Relaxed surfaces of CaWO4 (I41/a)

Miller indices refer to the conventional cell with roughly a = 5.2 Å, c = 11.4 Å. A slab's termination, or an adsorbate's site, needn't be the most stable one. Unless it was free, the lattice is the bulk crystal's, which may come from another functional.

A (114) slab (10 Ca, 40 O and 10 W atoms), relaxed in r2SCAN:
60
Lattice="7.4127 0 0 3.7063 9.3341 0 0 0 28.4838" pbc="T T F"
O 7.295 8.049 7.603
W 6.717 7.888 9.217
O 3.32 1.509 9.333
Ca 10.269 8.093 9.356
O 5.087 8.735 9.436
O 6.513 6.157 9.479
O 6.292 1.107 9.614
O 2.912 5.792 9.758
O 8.147 8.396 10.24
Ca 1.126 1.63 10.261
W 4.765 1.845 10.295
O 4.956 3.593 10.28
O 2.256 3.391 11.344
W 2.72 5.123 11.376
Ca 6.362 5.063 11.496
O 3.25 7.948 11.632
O 4.388 1.318 11.987
O 6.884 2.673 11.991
O 8.67 5.93 12.019
O 6.097 7.426 11.976
O 1.33 0.688 12.381
O 4.192 5.376 12.398
W 4.687 8.281 12.633
Ca 8.36 8.267 12.565
W 6.515 2.099 13.643
Ca 2.822 2.152 13.64
O 6.251 0.325 13.765
O 6.845 4.97 13.872
O 5.055 2.951 14.237
O 2.358 4.448 14.246
O 6.748 9.071 14.192
O 4.371 7.662 14.292
O 7.98 2.429 14.612
O 8.575 7.073 14.719
Ca 4.59 5.247 14.843
W 8.31 5.299 14.841
W 6.432 8.452 15.851
Ca 10.172 8.466 15.918
O 3.221 2.023 16.086
O 6.083 6.711 16.103
O 6.155 1.469 16.465
O 7.942 4.726 16.493
O 3.025 6.081 16.497
O 5.022 9.307 16.508
O 7.869 8.785 16.852
Ca 1.051 2.336 16.988
W 4.692 2.276 17.107
O 5.156 4.007 17.14
O 2.457 3.806 18.204
W 2.648 5.553 18.189
Ca 6.286 5.768 18.223
O 10.385 8.337 18.244
O 4.5 1.607 18.726
O 8.534 6.291 18.87
O 0.9 1.242 19.004
O 6.032 7.998 19.048
Ca 8.263 8.64 19.128
O 4.093 5.889 19.151
W 4.402 8.845 19.267
O 3.824 8.683 20.881
